Relaxed structures from a DFT study of interstitial Ag at the 30° Shockley partial in Si (Fd-3m)

They can include metastable forms and reference structures, such as a clean host or a free molecule. Learned potentials proposed many of the starting structures, and made any amorphous part.

Carriers that the clean core traps (Si576, charge -2), relaxed in r2SCAN:
576
Lattice="20.5541 -18.8822 0.9265 19.5229 18.8822 -0.7957 0 0 15.3992" pbc="T T T"
Si 11.988 9.03 -0.321
Si 27.566 9.823 -0.266
Si 16.493 5.889 -0.159
Si 25.376 6.672 -0.184
Si 25.359 9.021 -0.189
Si 14.227 9.813 -0.209
Si 14.252 12.181 -0.187
Si 21.011 2.742 -0.056
Si 16.547 3.533 -0.09
Si 23.219 3.533 -0.082
Si 23.165 5.885 -0.135
Si 18.718 6.67 -0.132
Si 18.7 9.026 -0.147
Si 20.925 9.807 -0.141
Si 20.936 12.164 -0.11
Si 23.157 12.948 -0.134
Si 16.495 12.955 -0.121
Si 23.194 15.304 -0.064
Si 16.555 15.314 -0.045
Si 18.799 16.106 -0.019
Si 12.386 -0.416 0.149
Si 18.916 -0.399 0.082
Si 14.557 0.387 0.075
Si 21.119 0.389 0.058
Si 19.055 -2.752 0.187
Si 12.431 -2.782 0.275
Si 25.759 -2.741 0.253
Si 28.087 -6.659 0.404
Si 10.292 -6.036 0.439
Si 10.291 -3.728 0.442
Si 30.322 -3.441 0.441
Si 30.321 -5.832 0.504
Si 8.05 -6.727 0.557
Si 5.88 -2.776 0.674
Si 32.593 -2.713 0.824
Si 5.957 -0.395 0.853
Si 3.792 0.407 0.944
Si 39.551 -0.408 1.067
Si 37.36 0.397 1.119
Si 4.07 2.762 1.167
Si 6.339 3.528 1.249
Si 32.816 -0.372 1.278
Si 6.382 5.893 1.324
Si 33.111 3.608 1.43
Si 33.134 5.946 1.479
Si 8.63 6.649 1.519
Si 30.901 2.875 1.646
Si 28.697 6.716 1.604
Si 28.688 9.054 1.63
Si 10.874 9.843 1.578
Si 9.193 -0.626 1.724
Si 10.952 2.692 1.68
Si 13.132 5.879 1.677
Si 26.499 5.898 1.729
Si 15.35 9.032 1.729
Si 24.249 9.8 1.745
Si 24.341 2.747 1.842
Si 13.175 3.516 1.761
Si 26.54 3.546 1.778
Si 19.835 5.883 1.801
Si 15.362 6.67 1.751
Si 22.052 6.666 1.791
Si 22.032 9.019 1.78
Si 17.583 9.811 1.776
Si 24.253 12.148 1.773
Si 17.602 12.171 1.806
Si 19.833 12.954 1.824
Si 28.823 -0.376 1.934
Si 24.473 0.395 1.933
Si 17.674 2.743 1.856
Si 19.891 3.528 1.86
Si 19.886 15.311 1.899
Si 22.113 16.106 1.884
Si 15.602 -0.404 2.046
Si 22.269 -0.399 1.974
Si 11.253 0.366 2.046
Si 17.805 0.391 2.005
Si 17.965 -16.116 2.096
Si 20.192 -15.321 2.081
Si 20.184 -3.537 2.12
Si 15.734 -2.757 2.138
Si 22.4 -2.752 2.123
Si 20.245 -12.964 2.155
Si 15.824 -12.159 2.207
Si 22.475 -12.18 2.173
Si 15.827 -9.81 2.234
Si 22.493 -9.82 2.204
Si 18.044 -9.028 2.199
Si 18.023 -6.676 2.188
Si 24.713 -6.678 2.228
Si 20.24 -5.891 2.179
Si 13.536 -3.557 2.201
Si 26.9 -3.525 2.219
Si 11.389 -9.066 2.35
Si 24.725 -9.041 2.251
Si 13.577 -5.909 2.25
Si 26.942 -5.887 2.303
Si 9.175 -2.886 2.333
Si 29.123 -2.701 2.3
Si 30.884 0.615 2.257
Si 29.201 -9.851 2.402
Si 11.38 -6.728 2.376
Si 31.445 -6.657 2.461
Si 6.943 -5.958 2.501
Si 6.965 -3.619 2.55
Si 33.694 -5.901 2.656
Si 33.738 -3.537 2.732
Si 7.261 0.362 2.703
Si 36.008 -2.772 2.813
Si 2.719 -0.408 2.862
Si 0.528 0.398 2.913
Si 36.286 -0.417 3.036
Si 34.121 0.385 3.127
Si 7.484 2.703 3.157
Si 34.198 2.765 3.306
Si 32.027 6.716 3.423
Si 9.754 3.433 3.538
Si 29.786 3.716 3.538
Si 9.754 5.824 3.476
Si 29.786 6.025 3.54
Si 11.988 9.031 3.53
Si 11.988 6.651 3.576
Si 14.225 9.817 3.643
Si 27.581 9.809 3.583
Si 14.316 2.733 3.726
Si 27.645 2.772 3.705
Si 16.488 5.885 3.692
Si 23.175 5.885 3.713
Si 18.714 6.667 3.718
Si 25.386 6.675 3.663
Si 18.699 9.025 3.702
Si 25.365 9.025 3.659
Si 20.924 9.808 3.708
Si 14.246 12.187 3.668
Si 20.942 12.166 3.738
Si 16.49 12.957 3.734
Si 23.165 12.95 3.714
Si 27.69 0.405 3.831
Si 21.019 2.743 3.792
Si 16.54 3.527 3.762
Si 23.227 3.532 3.765
Si 16.544 15.316 3.814
Si 23.216 15.308 3.781
Si 18.785 16.107 3.838
Si 18.956 -0.397 3.921
Si 25.518 -0.396 3.904
Si 21.159 0.391 3.897
Si 21.279 -16.117 3.999
Si 16.883 -15.315 4.045
Si 23.522 -15.323 4.025
Si 19.063 -2.751 4.035
Si 14.447 0.384 3.955
Si 16.92 -12.959 4.114
Si 23.581 -12.964 4.101
Si 19.141 -12.174 4.09
Si 19.152 -9.817 4.121
Si 21.376 -9.035 4.126
Si 21.357 -6.678 4.112
Si 16.911 -5.895 4.115
Si 23.582 -5.897 4.138
Si 16.856 -3.543 4.061
Si 23.527 -3.541 4.069
Si 12.424 -2.778 4.132
Si 25.745 -2.742 4.107
Si 12.235 -0.433 4.054
Si 25.824 -12.189 4.167
Si 12.511 -9.835 4.246
Si 25.848 -9.821 4.189
Si 14.718 -9.032 4.169
Si 14.7 -6.683 4.163
Si 28.087 -9.037 4.301
Si 28.091 -6.658 4.252
Si 10.248 -5.916 4.297
Si 30.328 -5.838 4.349
Si 10.232 -3.555 4.306
Si 30.337 -3.45 4.285
Si 8.048 -6.727 4.409
Si 5.92 -2.795 4.517
Si 6.136 -0.432 4.641
Si 32.622 -2.731 4.653
Si 3.928 0.39 4.748
Si 30.927 0.611 4.712
Si 32.98 -0.401 5.023
Si 39.492 -0.407 4.957
Si 37.299 0.396 5.021
Si 4.089 2.754 5.006
Si 6.352 3.518 5.082
Si 6.391 5.886 5.165
Si 33.13 3.613 5.251
Si 33.14 5.95 5.324
Si 30.929 2.863 5.368
Si 8.635 6.648 5.364
Si 10.873 9.844 5.429
Si 10.925 2.677 5.546
Si 13.123 5.868 5.529
Si 28.693 6.721 5.503
Si 28.688 9.058 5.504
Si 13.159 3.501 5.615
Si 26.533 3.549 5.63
Si 19.837 5.884 5.648
Si 26.494 5.901 5.586
Si 15.356 6.663 5.601
Si 22.054 6.666 5.637
Si 15.349 9.026 5.577
Si 22.032 9.018 5.628
Si 17.583 9.807 5.625
Si 24.249 9.797 5.595
Si 24.249 12.145 5.627
Si 28.976 -0.356 5.684
Si 17.679 2.745 5.702
Si 24.336 2.748 5.699
Si 19.894 3.529 5.707
Si 17.606 12.166 5.653
Si 19.837 12.952 5.671
Si 19.893 15.31 5.742
Si 22.123 16.106 5.725
Si 17.828 0.393 5.827
Si 24.441 0.395 5.827
Si 20.185 -15.32 5.938
Si 15.634 -0.404 5.852
Si 22.246 -0.401 5.852
Si 17.955 -16.116 5.955
Si 20.24 -12.962 6.008
Si 22.471 -12.175 6.026
Si 18.021 -6.675 6.042
Si 20.238 -5.892 6.031
Si 13.542 -3.56 6.049
Si 20.18 -3.538 5.972
Si 15.739 -2.757 5.979
Si 22.395 -2.753 5.976
Si 11.1 0.347 5.995
Si 15.828 -12.156 6.052
Si 15.828 -9.808 6.085
Si 22.493 -9.816 6.055
Si 18.045 -9.028 6.051
Si 24.727 -9.034 6.102
Si 24.719 -6.671 6.078
Si 13.582 -5.912 6.093
Si 26.952 -5.876 6.15
Si 26.915 -3.509 6.064
Si 29.15 -2.686 6.133
Si 11.389 -9.069 6.175
Si 11.384 -6.732 6.177
Si 29.202 -9.852 6.251
Si 31.44 -6.656 6.315
Si 9.149 -2.874 6.312
Si 6.937 -5.961 6.356
Si 6.947 -3.624 6.429
Si 33.685 -5.895 6.514
Si 33.725 -3.526 6.598
Si 35.989 -2.764 6.673
Si 2.78 -0.406 6.659
Si 0.587 0.397 6.722
Si 7.098 0.391 6.656
Si 36.15 -0.4 6.932
Si 9.15 -0.621 6.967
Si 33.942 0.422 7.038
Si 7.454 2.722 7.027
Si 34.157 2.784 7.163
Si 9.747 5.83 7.33
Si 32.029 6.715 7.271
Si 9.738 3.442 7.394
Si 29.844 3.544 7.373
Si 29.829 5.905 7.383
Si 11.984 6.651 7.427
Si 11.988 9.03 7.378
Si 27.566 9.823 7.433
Si 27.652 2.768 7.547
Si 16.493 5.889 7.541
Si 25.376 6.672 7.516
Si 25.359 9.021 7.51
Si 14.227 9.813 7.49
Si 14.252 12.181 7.513
Si 27.841 0.423 7.625
Si 14.329 2.734 7.572
Si 21.012 2.742 7.644
Si 16.547 3.533 7.609
Si 23.219 3.533 7.618
Si 23.165 5.885 7.564
Si 18.718 6.67 7.567
Si 18.7 9.026 7.553
Si 20.925 9.807 7.558
Si 20.936 12.164 7.59
Si 23.157 12.948 7.566
Si 16.495 12.955 7.578
Si 23.194 15.304 7.635
Si 25.628 -0.393 7.724
Si 16.555 15.314 7.654
Si 18.799 16.106 7.681
Si 21.293 -16.117 7.842
Si 12.386 -0.416 7.848
Si 18.916 -0.399 7.781
Si 14.557 0.387 7.774
Si 21.119 0.389 7.758
Si 16.862 -15.318 7.899
Si 23.534 -15.325 7.866
Si 23.587 -12.966 7.945
Si 19.136 -12.176 7.942
Si 16.848 -3.541 7.913
Si 23.534 -3.535 7.917
Si 19.055 -2.752 7.886
Si 16.912 -12.961 7.966
Si 25.83 -12.195 8.011
Si 19.152 -9.818 7.971
Si 25.85 -9.825 8.036
Si 14.712 -9.036 8.02
Si 21.376 -9.034 7.977
Si 14.69 -6.686 8.016
Si 21.361 -6.676 7.961
Si 16.901 -5.895 7.966
Si 23.587 -5.893 7.987
Si 12.431 -2.782 7.974
Si 25.759 -2.742 7.953
Si 12.496 -9.82 8.096
Si 28.087 -9.038 8.15
Si 28.087 -6.659 8.103
Si 10.292 -6.036 8.139
Si 10.291 -3.728 8.142
Si 30.321 -3.441 8.141
Si 30.321 -5.832 8.203
Si 8.05 -6.727 8.257
Si 5.88 -2.776 8.374
Si 32.593 -2.713 8.523
Si 5.957 -0.395 8.552
Si 3.792 0.407 8.643
Si 39.551 -0.408 8.767
Si 37.36 0.397 8.818
Si 4.07 2.762 8.867
Si 6.339 3.528 8.948
Si 32.817 -0.372 8.977
Si 6.382 5.893 9.024
Si 33.111 3.608 9.13
Si 33.134 5.947 9.178
Si 8.63 6.649 9.219
Si 30.901 2.875 9.346
Si 28.697 6.716 9.304
Si 28.688 9.054 9.33
Si 10.874 9.843 9.277
Si 9.193 -0.626 9.423
Si 10.952 2.692 9.379
Si 13.132 5.879 9.376
Si 26.499 5.899 9.429
Si 15.35 9.032 9.428
Si 24.25 9.799 9.445
Si 24.341 2.747 9.541
Si 13.175 3.516 9.46
Si 26.54 3.546 9.478
Si 19.835 5.883 9.5
Si 15.362 6.67 9.451
Si 22.052 6.666 9.49
Si 22.032 9.019 9.48
Si 17.583 9.811 9.475
Si 24.253 12.148 9.473
Si 17.602 12.171 9.506
Si 19.833 12.954 9.524
Si 28.823 -0.375 9.633
Si 24.473 0.394 9.632
Si 17.674 2.743 9.556
Si 19.891 3.528 9.559
Si 19.886 15.311 9.599
Si 22.113 16.105 9.584
Si 15.602 -0.404 9.746
Si 22.269 -0.399 9.674
Si 11.253 0.366 9.745
Si 17.805 0.391 9.704
Si 17.965 -16.116 9.796
Si 20.192 -15.321 9.781
Si 20.184 -3.537 9.819
Si 15.734 -2.757 9.837
Si 22.4 -2.752 9.823
Si 20.245 -12.964 9.855
Si 15.824 -12.159 9.906
Si 22.475 -12.18 9.873
Si 15.827 -9.81 9.934
Si 22.493 -9.82 9.904
Si 18.044 -9.029 9.899
Si 18.023 -6.676 9.888
Si 24.713 -6.678 9.928
Si 13.577 -5.909 9.95
Si 20.24 -5.891 9.878
Si 13.536 -3.557 9.901
Si 26.9 -3.525 9.918
Si 11.389 -9.066 10.05
Si 24.725 -9.041 9.95
Si 26.942 -5.887 10.003
Si 9.175 -2.886 10.033
Si 29.122 -2.701 9.999
Si 30.884 0.615 9.956
Si 29.201 -9.851 10.102
Si 11.38 -6.728 10.075
Si 31.445 -6.657 10.16
Si 6.943 -5.958 10.201
Si 6.965 -3.619 10.249
Si 33.694 -5.902 10.355
Si 33.738 -3.537 10.431
Si 7.261 0.362 10.402
Si 36.008 -2.772 10.513
Si 2.719 -0.408 10.561
Si 0.528 0.398 10.612
Si 36.286 -0.417 10.736
Si 34.121 0.384 10.827
Si 7.484 2.703 10.856
Si 34.198 2.765 11.006
Si 32.027 6.715 11.123
Si 9.754 3.433 11.238
Si 29.786 3.716 11.237
Si 9.754 5.824 11.176
Si 29.786 6.025 11.24
Si 11.988 9.031 11.229
Si 11.988 6.651 11.276
Si 14.225 9.817 11.343
Si 27.581 9.809 11.283
Si 14.316 2.733 11.425
Si 27.644 2.772 11.404
Si 16.488 5.885 11.391
Si 23.175 5.885 11.412
Si 18.714 6.667 11.418
Si 25.386 6.675 11.363
Si 18.699 9.025 11.402
Si 25.365 9.025 11.359
Si 20.924 9.808 11.408
Si 14.246 12.187 11.368
Si 20.942 12.166 11.437
Si 23.165 12.95 11.413
Si 16.49 12.957 11.434
Si 27.689 0.405 11.53
Si 21.019 2.743 11.492
Si 16.54 3.527 11.461
Si 23.227 3.532 11.465
Si 16.544 15.316 11.513
Si 23.216 15.307 11.48
Si 18.785 16.107 11.537
Si 18.956 -0.397 11.62
Si 25.518 -0.396 11.604
Si 21.159 0.391 11.597
Si 21.279 -16.117 11.698
Si 16.883 -15.315 11.744
Si 23.522 -15.323 11.725
Si 19.063 -2.751 11.734
Si 14.447 0.384 11.654
Si 16.92 -12.959 11.813
Si 23.581 -12.964 11.801
Si 19.141 -12.174 11.789
Si 19.152 -9.817 11.82
Si 21.376 -9.035 11.826
Si 21.357 -6.678 11.811
Si 16.911 -5.895 11.814
Si 23.582 -5.897 11.838
Si 16.856 -3.543 11.761
Si 23.527 -3.541 11.769
Si 12.424 -2.778 11.832
Si 25.745 -2.742 11.807
Si 12.235 -0.433 11.754
Si 25.824 -12.189 11.866
Si 12.511 -9.835 11.946
Si 25.848 -9.821 11.888
Si 14.718 -9.032 11.869
Si 14.7 -6.683 11.863
Si 28.087 -9.037 12.001
Si 28.091 -6.658 11.952
Si 10.248 -5.916 11.996
Si 30.328 -5.838 12.049
Si 10.232 -3.555 12.006
Si 30.337 -3.451 11.984
Si 8.048 -6.727 12.108
Si 5.92 -2.795 12.216
Si 6.136 -0.433 12.341
Si 32.622 -2.732 12.353
Si 3.928 0.39 12.448
Si 30.927 0.61 12.412
Si 32.98 -0.402 12.723
Si 39.492 -0.407 12.657
Si 37.299 0.396 12.72
Si 4.089 2.754 12.706
Si 6.352 3.517 12.782
Si 6.391 5.886 12.865
Si 33.13 3.613 12.951
Si 33.141 5.95 13.024
Si 30.928 2.863 13.068
Si 8.635 6.648 13.064
Si 10.874 9.844 13.128
Si 10.925 2.677 13.245
Si 13.123 5.868 13.229
Si 28.693 6.721 13.202
Si 28.688 9.057 13.204
Si 13.159 3.501 13.315
Si 26.533 3.549 13.329
Si 19.837 5.884 13.347
Si 26.494 5.901 13.286
Si 15.356 6.663 13.301
Si 22.054 6.666 13.336
Si 15.349 9.026 13.277
Si 22.032 9.018 13.328
Si 17.583 9.807 13.324
Si 24.249 9.797 13.294
Si 24.249 12.145 13.327
Si 28.976 -0.356 13.383
Si 17.679 2.745 13.402
Si 24.335 2.748 13.399
Si 19.894 3.529 13.406
Si 17.606 12.166 13.353
Si 19.837 12.952 13.371
Si 19.893 15.31 13.441
Si 22.123 16.106 13.424
Si 17.828 0.393 13.526
Si 24.44 0.395 13.526
Si 20.185 -15.32 13.637
Si 15.634 -0.404 13.552
Si 22.246 -0.401 13.552
Si 17.955 -16.117 13.655
Si 20.24 -12.962 13.708
Si 22.471 -12.175 13.726
Si 18.021 -6.675 13.742
Si 20.238 -5.892 13.731
Si 13.542 -3.56 13.749
Si 20.18 -3.538 13.672
Si 15.739 -2.757 13.679
Si 22.395 -2.753 13.676
Si 11.1 0.347 13.695
Si 15.828 -12.156 13.752
Si 15.828 -9.808 13.784
Si 22.493 -9.816 13.754
Si 18.045 -9.028 13.75
Si 24.727 -9.034 13.802
Si 24.719 -6.671 13.777
Si 13.582 -5.912 13.792
Si 26.952 -5.876 13.85
Si 26.915 -3.509 13.763
Si 29.15 -2.686 13.833
Si 11.389 -9.069 13.875
Si 11.384 -6.732 13.876
Si 29.202 -9.852 13.95
Si 31.44 -6.656 14.015
Si 9.149 -2.874 14.011
Si 6.937 -5.961 14.055
Si 6.947 -3.624 14.128
Si 33.685 -5.895 14.214
Si 33.725 -3.526 14.298
Si 35.989 -2.764 14.373
Si 2.78 -0.406 14.358
Si 0.587 0.397 14.422
Si 7.098 0.391 14.356
Si 36.15 -0.4 14.632
Si 9.15 -0.621 14.667
Si 33.942 0.422 14.738
Si 7.454 2.722 14.726
Si 34.157 2.784 14.863
Si 9.747 5.83 15.03
Si 32.029 6.715 14.971
Si 9.738 3.442 15.094
Si 29.844 3.543 15.073
Si 29.828 5.905 15.082
Si 11.984 6.651 15.127
Si 27.651 2.768 15.247
Si 27.841 0.422 15.325
Si 14.329 2.734 15.271
Si 25.628 -0.393 15.424
Si 21.293 -16.117 15.541
Si 16.862 -15.318 15.599
Si 23.534 -15.325 15.565
Si 23.587 -12.966 15.644
Si 19.135 -12.176 15.641
Si 16.848 -3.541 15.613
Si 23.534 -3.535 15.617
Si 16.912 -12.961 15.665
Si 25.83 -12.195 15.711
Si 19.152 -9.818 15.671
Si 25.85 -9.825 15.736
Si 14.712 -9.036 15.719
Si 21.376 -9.034 15.676
Si 14.69 -6.686 15.716
Si 21.361 -6.676 15.66
Si 16.901 -5.895 15.666
Si 23.587 -5.893 15.687
Si 12.496 -9.82 15.796
Si 28.087 -9.038 15.849
